Relaxed surfaces of BaMgPF (P4/nmm)

Miller indices refer to the conventional cell with roughly a = 4.3 Å, c = 9.6 Å. A slab's termination, or an adsorbate's site, needn't be the most stable one. Unless it was free, the lattice is the bulk crystal's, which may come from another functional.

A (102) slab (8 Ba, 8 F, 8 Mg and 8 P atoms), relaxed in r2SCAN:
32
Lattice="4.3182 0 0 0 12.8548 0 0 0 26.9947" pbc="T T F"
Mg 3.239 5.665 8.015
F 3.239 12.046 7.956
P 3.239 3.179 8.583
Ba 3.239 9.506 8.61
P 1.08 6.811 8.716
Ba 1.08 0.435 8.862
Mg 1.08 4.228 9.456
F 1.08 10.65 9.46
Mg 3.239 2.827 11.105
F 3.239 9.222 11.112
P 3.239 0.279 11.715
Ba 3.239 6.614 11.693
P 1.08 3.892 12.11
Ba 1.08 10.376 12.161
Mg 1.08 1.36 12.693
F 1.08 7.775 12.681
F 3.239 6.33 14.314
Mg 3.239 12.745 14.302
Ba 3.239 3.729 14.834
P 3.239 10.213 14.885
P 1.08 0.971 15.279
Ba 1.08 7.491 15.302
F 1.08 4.883 15.883
Mg 1.08 11.278 15.89
F 3.239 3.455 17.535
Mg 3.239 9.877 17.539
Ba 3.239 0.816 18.133
P 3.239 7.294 18.279
Ba 1.08 4.599 18.384
P 1.08 10.927 18.412
F 1.08 2.059 19.039
Mg 1.08 8.441 18.979

A (001) slab (8 Ba, 8 F, 8 Mg and 8 P atoms), relaxed in r2SCAN with the first 18 atoms held:
32
Lattice="6.1068 0 0 0 6.1068 0 0 0 34.8432" pbc="T T F"
P 1.527 0 12.731
P 4.58 3.053 12.731
Mg 0 1.527 14.18
Mg 3.053 1.527 14.18
Mg 0 4.58 14.18
Mg 3.053 4.58 14.18
P 4.58 0 15.63
P 1.527 3.053 15.63
Ba 1.527 0 17.422
Ba 4.58 3.053 17.422
F 0 1.527 18.941
F 3.053 1.527 18.941
F 0 4.58 18.941
F 3.053 4.58 18.941
Ba 4.58 0 20.461
Ba 1.527 3.053 20.461
P 1.527 0 22.252
P 4.58 3.053 22.252
Ba 1.527 0 8.234
F 0.053 1.474 9.41
F 3.001 1.474 9.41
F 0.053 4.633 9.41
F 3.001 4.633 9.41
Ba 4.58 0 10.936
Ba 1.527 3.053 10.936
Mg 0.037 1.49 23.702
Mg 3.017 1.49 23.702
Mg 0.037 4.617 23.702
Mg 3.017 4.617 23.702
P 4.58 0 25.144
P 1.527 3.053 25.144
Ba 4.58 3.053 26.402

A (103) slab (8 Ba, 8 F, 8 Mg and 8 P atoms), relaxed in r2SCAN:
32
Lattice="4.3182 0 0 0 16.0773 0 0 0 24.8596" pbc="T T F"
F 1.08 13.971 7.925
Mg 3.239 5.325 8.07
Ba 1.08 0.265 8.223
P 3.239 2.8 8.242
P 1.08 6.31 8.975
F 3.239 11.448 9.092
Mg 1.08 3.707 9.305
Ba 3.239 8.921 9.333
Ba 1.08 12.592 10.007
F 1.08 9.871 10.375
P 3.239 15.537 10.637
Mg 3.239 2.051 10.717
P 1.08 2.883 11.839
F 3.239 8.21 11.782
Mg 1.08 0.282 11.903
Ba 3.239 5.552 11.91
Ba 1.08 9.205 12.949
P 3.239 11.874 13.02
Mg 3.239 14.475 12.957
F 1.08 6.547 13.077
Mg 1.08 12.707 14.142
P 1.08 15.298 14.222
F 3.239 4.886 14.485
Ba 3.239 2.166 14.853
Ba 1.08 5.836 15.526
Mg 3.239 11.051 15.555
F 1.08 3.309 15.768
P 3.239 8.447 15.884
P 1.08 11.957 16.618
Ba 3.239 14.493 16.637
Mg 1.08 9.433 16.789
F 3.239 0.786 16.935

A (101) slab (6 Ba, 6 F, 6 Mg and 6 P atoms), relaxed in r2SCAN:
24
Lattice="4.3182 0 0 0 10.455 0 0 0 26.8868" pbc="T T F"
Ba 3.239 5.663 8.109
F 1.08 6.927 8.392
Mg 3.239 1.957 8.642
P 1.08 3.27 8.912
P 3.239 10.294 9.98
Mg 1.08 1.122 10.492
F 3.239 6.347 10.488
Ba 1.08 7.853 10.981
Ba 3.239 4.088 11.928
F 1.08 5.534 12.413
Mg 3.239 0.334 12.492
P 1.08 1.671 13.086
P 3.239 8.538 13.801
Mg 1.08 9.875 14.394
F 3.239 4.675 14.474
Ba 1.08 6.121 14.959
Ba 3.239 2.356 15.906
F 1.08 3.862 16.399
Mg 3.239 9.087 16.395
P 1.08 10.369 16.907
P 3.239 6.939 17.974
Mg 1.08 8.252 18.244
F 3.239 3.282 18.494
Ba 1.08 4.546 18.778
